Relaxed structures: Fm-3m Au(111) on P21 Te2O5(001)

13 cells of Au(111) on 4 of Te2O5(001), with [13-4] along [100]; the film is strained by +3.1% and +2.5% in the plane and −3.6% along its normal. The learned potential PET-MAD placed the film on the substrate, for up to three pairs of terminations. DFT then relaxed up to 6 Å on each side of the interface, with the rest of the substrate held and the rest of the film rigid, and the same atoms of each slab alone.

The interface (Au65O120Te48), relaxed in r2SCAN+rVV10:
233
Lattice="0 10.7413 0 -9.3615 -5.3706 0 0 0 48" pbc="T T F"
O -7.599 0.84 6.887
O -2.918 0.84 6.887
O -7.599 6.211 6.887
O -2.918 6.211 6.887
Te -9.09 -4.074 7.772
Te -9.09 1.297 7.772
Te -4.409 1.297 7.772
Te -4.409 6.667 7.772
O -8.411 -2.689 9
O -8.411 2.681 9
O -3.73 2.681 9
O -3.73 8.052 9
O -8.939 -0.074 9.154
O -4.258 -0.074 9.154
O -8.939 5.297 9.154
O -4.258 5.297 9.154
O -6.292 -1.463 10.008
O -6.363 1.237 9.971
O -1.682 1.237 9.971
O -6.292 3.908 10.008
O -1.611 3.908 10.008
O -6.363 6.608 9.971
O -1.682 6.608 9.971
O -1.611 9.278 10.008
Te -7.532 -2.748 10.684
Te -7.532 2.623 10.684
Te -2.852 2.623 10.684
Te -2.852 7.994 10.684
Te -5.209 -0.087 10.832
Te -0.529 -0.087 10.832
Te -5.209 5.283 10.832
Te -0.529 5.283 10.832
O -8.686 -4.075 11.528
O -8.628 -1.387 11.503
O -3.947 -1.387 11.503
O -8.686 1.296 11.528
O -4.005 1.296 11.528
O -8.628 3.983 11.503
O -3.947 3.983 11.503
O -4.005 6.667 11.528
O -6.567 -2.83 12.344
O -6.567 2.541 12.344
O -1.886 2.541 12.344
O -1.886 7.911 12.344
O -6.036 -0.131 12.525
O -1.356 -0.131 12.525
O -6.036 5.239 12.525
O -1.356 5.239 12.525
Te -7.012 1.25 13.705
Te -2.331 1.25 13.705
Te -7.012 6.62 13.705
Te -2.331 6.62 13.705
O -5.369 1.565 14.541
O -0.688 1.565 14.541
O -5.369 6.936 14.541
O -0.688 6.936 14.541
O -7.709 -2.4 14.638
O -7.709 2.97 14.638
O -3.029 2.97 14.638
O -3.029 8.341 14.638
Te -9.352 -2.085 15.474
Te -4.672 -2.085 15.474
Te -9.352 3.286 15.474
Te -4.672 3.286 15.474
O -8.377 -0.704 16.654
O -3.696 -0.704 16.654
O -8.377 4.667 16.654
O -3.696 4.667 16.654
O -8.923 -3.358 16.837
O -8.923 2.013 16.837
O -4.242 2.013 16.837
O -4.242 7.383 16.837
O -6.297 -2.075 17.638
O -6.297 3.296 17.638
O -1.616 3.296 17.638
O -1.616 8.667 17.638
O -6.311 0.617 17.676
O -1.63 0.617 17.676
O -6.311 5.987 17.676
O -1.63 5.987 17.676
Te -7.526 -0.71 18.307
Te -2.845 -0.71 18.307
Te -7.526 4.66 18.307
Te -2.845 4.66 18.307
Te -5.186 1.944 18.5
Te -0.505 1.944 18.5
Te -5.186 7.314 18.5
Te -0.505 7.314 18.5
O -8.651 -4.754 19.131
O -8.651 0.617 19.131
O -3.97 0.617 19.131
O -3.97 5.987 19.131
O -8.637 -2.063 19.168
O -3.957 -2.063 19.168
O -8.637 3.308 19.168
O -3.957 3.308 19.168
O -6.583 -0.779 19.969
O -1.902 -0.779 19.969
O -6.583 4.591 19.969
O -1.902 4.591 19.969
O -6.036 -3.433 20.152
O -6.036 1.937 20.152
O -1.356 1.937 20.152
O -1.356 7.308 20.152
Te -7.012 -2.052 21.332
Te -7.012 3.318 21.332
Te -2.331 3.318 21.332
Te -2.331 8.689 21.332
O -5.369 -1.737 22.168
O -5.369 3.634 22.168
O -0.688 3.634 22.168
O -0.688 9.004 22.168
O -7.709 -0.332 22.265
O -3.029 -0.332 22.265
O -7.709 5.039 22.265
O -3.029 5.039 22.265
Te -9.352 -0.016 23.102
Te -4.672 -0.016 23.102
Te -9.352 5.354 23.102
Te -4.672 5.354 23.102
O -8.417 -4.029 24.333
O -8.412 1.344 24.314
O -3.722 1.347 24.313
O -3.744 6.707 24.342
O -8.942 -1.309 24.462
O -4.275 -1.315 24.461
O -8.938 4.056 24.454
O -4.266 4.064 24.462
O -6.333 -0.025 25.313
O -1.647 -0.026 25.309
O -6.367 2.678 25.315
O -1.66 2.664 25.343
O -1.656 5.342 25.32
O -6.34 5.354 25.331
O -1.685 8.025 25.329
O -6.375 -2.702 25.368
Te -7.585 -4.049 26.011
Te -7.571 1.327 25.988
Te -2.881 1.34 25.985
Te -2.894 6.684 26.014
Te -5.213 -1.387 26.135
Te -5.212 3.985 26.127
Te -0.514 3.997 26.136
Te -0.529 9.343 26.111
O -8.709 -2.714 26.817
O -8.675 -0.03 26.84
O -3.996 -0.038 26.805
O -8.702 2.66 26.792
O -4.026 2.659 26.793
O -8.698 5.329 26.846
O -4.018 8.035 26.816
O -4.021 5.333 26.857
O -6.607 1.377 27.64
O -2.02 1.262 27.713
O -6.66 6.692 27.719
O -1.958 6.682 27.706
O -6.113 3.945 27.815
O -1.443 3.937 27.799
O -1.393 9.284 27.795
O -6.041 -1.353 27.873
Te -2.355 -0.214 28.922
Te -6.857 5.27 29.009
Te -6.514 0.106 29.093
Te -1.988 5.309 29.074
O -4.862 0.75 29.562
O -0.318 5.748 29.67
O -0.91 0.286 29.932
O -5.309 5.69 29.891
Au -5.964 -3.4 31.896
Au -8.814 -2.685 31.928
Au -3.76 -1.469 31.913
Au -6.698 -0.667 31.908
Au -4.601 1.418 31.89
Au -7.418 2.347 31.874
Au -2.334 3.651 31.878
Au -5.174 4.256 31.904
Au -0.105 5.618 31.948
Au -3.021 6.504 31.889
Au -1.728 0.839 31.982
Au -8.075 5.169 31.965
Au -0.884 8.501 31.958
Au -9.308 -4.299 34.202
Au -7.149 -2.255 34.213
Au -2.113 -0.966 34.183
Au -4.986 -0.178 34.188
Au -7.843 0.659 34.186
Au -2.871 1.929 34.179
Au -5.712 2.724 34.176
Au -8.588 3.556 34.213
Au -0.665 3.972 34.188
Au -3.545 4.819 34.176
Au -6.378 5.623 34.168
Au -1.377 6.849 34.208
Au -4.264 7.675 34.202
Au -7.643 -3.861 36.448
Au -5.483 -1.795 36.448
Au -8.364 -0.969 36.448
Au -3.323 0.27 36.448
Au -6.203 1.097 36.448
Au -9.084 1.923 36.448
Au -1.162 2.336 36.448
Au -4.043 3.162 36.448
Au -6.923 3.988 36.448
Au -1.883 5.228 36.448
Au -4.763 6.054 36.448
Au -2.603 8.12 36.448
Au -0.442 10.185 36.448
Au -8.845 -2.622 38.728
Au -3.804 -1.382 38.728
Au -6.685 -0.556 38.728
Au -1.644 0.683 38.728
Au -4.524 1.51 38.728
Au -7.405 2.336 38.728
Au -2.364 3.575 38.728
Au -5.244 4.402 38.728
Au -8.125 5.228 38.728
Au -0.204 5.641 38.728
Au -3.084 6.467 38.728
Au -5.965 7.293 38.728
Au -0.924 8.533 38.728
Au -9.328 -4.279 41.054
Au -7.168 -2.213 41.054
Au -2.127 -0.974 41.054
Au -5.007 -0.147 41.054
Au -7.888 0.679 41.054
Au -2.847 1.918 41.054
Au -5.728 2.744 41.054
Au -8.608 3.571 41.054
Au -0.687 3.984 41.054
Au -3.567 4.81 41.054
Au -6.448 5.636 41.054
Au -1.407 6.876 41.054
Au -4.287 7.702 41.054

The strained slab of Fm-3m Au(111) alone (Au65), relaxed in r2SCAN+rVV10:
65
Lattice="0 10.7413 0 -9.3615 -5.3706 0 0 0 22.4" pbc="T T F"
Au -8.856 -2.663 6.665
Au -3.815 -1.424 6.665
Au -6.696 -0.598 6.665
Au -1.655 0.642 6.665
Au -4.535 1.468 6.665
Au -7.416 2.294 6.665
Au -2.375 3.534 6.665
Au -5.256 4.36 6.665
Au -8.136 5.186 6.665
Au -0.215 5.599 6.665
Au -3.095 6.426 6.665
Au -5.976 7.252 6.665
Au -0.935 8.491 6.665
Au -9.333 -4.319 8.943
Au -7.173 -2.253 8.943
Au -2.132 -1.014 8.943
Au -5.012 -0.187 8.943
Au -7.893 0.639 8.943
Au -2.852 1.878 8.943
Au -5.733 2.704 8.943
Au -8.613 3.531 8.943
Au -0.692 3.944 8.943
Au -3.572 4.77 8.943
Au -6.453 5.596 8.943
Au -1.412 6.836 8.943
Au -4.292 7.662 8.943
Au -7.668 -3.896 11.198
Au -5.508 -1.831 11.198
Au -8.389 -1.004 11.198
Au -3.348 0.235 11.198
Au -6.228 1.061 11.198
Au -9.109 1.888 11.198
Au -1.187 2.301 11.198
Au -4.068 3.127 11.198
Au -6.948 3.953 11.198
Au -1.907 5.193 11.198
Au -4.788 6.019 11.198
Au -2.628 8.085 11.198
Au -0.467 10.15 11.198
Au -8.87 -2.657 13.478
Au -3.829 -1.417 13.478
Au -6.71 -0.591 13.478
Au -1.669 0.648 13.478
Au -4.549 1.474 13.478
Au -7.43 2.301 13.478
Au -2.389 3.54 13.478
Au -5.269 4.366 13.478
Au -8.15 5.193 13.478
Au -0.229 5.606 13.478
Au -3.109 6.432 13.478
Au -5.99 7.258 13.478
Au -0.949 8.498 13.478
Au -9.353 -4.314 15.804
Au -7.193 -2.248 15.804
Au -2.152 -1.009 15.804
Au -5.032 -0.183 15.804
Au -7.913 0.644 15.804
Au -2.872 1.883 15.804
Au -5.753 2.709 15.804
Au -8.633 3.535 15.804
Au -0.712 3.949 15.804
Au -3.592 4.775 15.804
Au -6.473 5.601 15.804
Au -1.432 6.84 15.804
Au -4.312 7.667 15.804
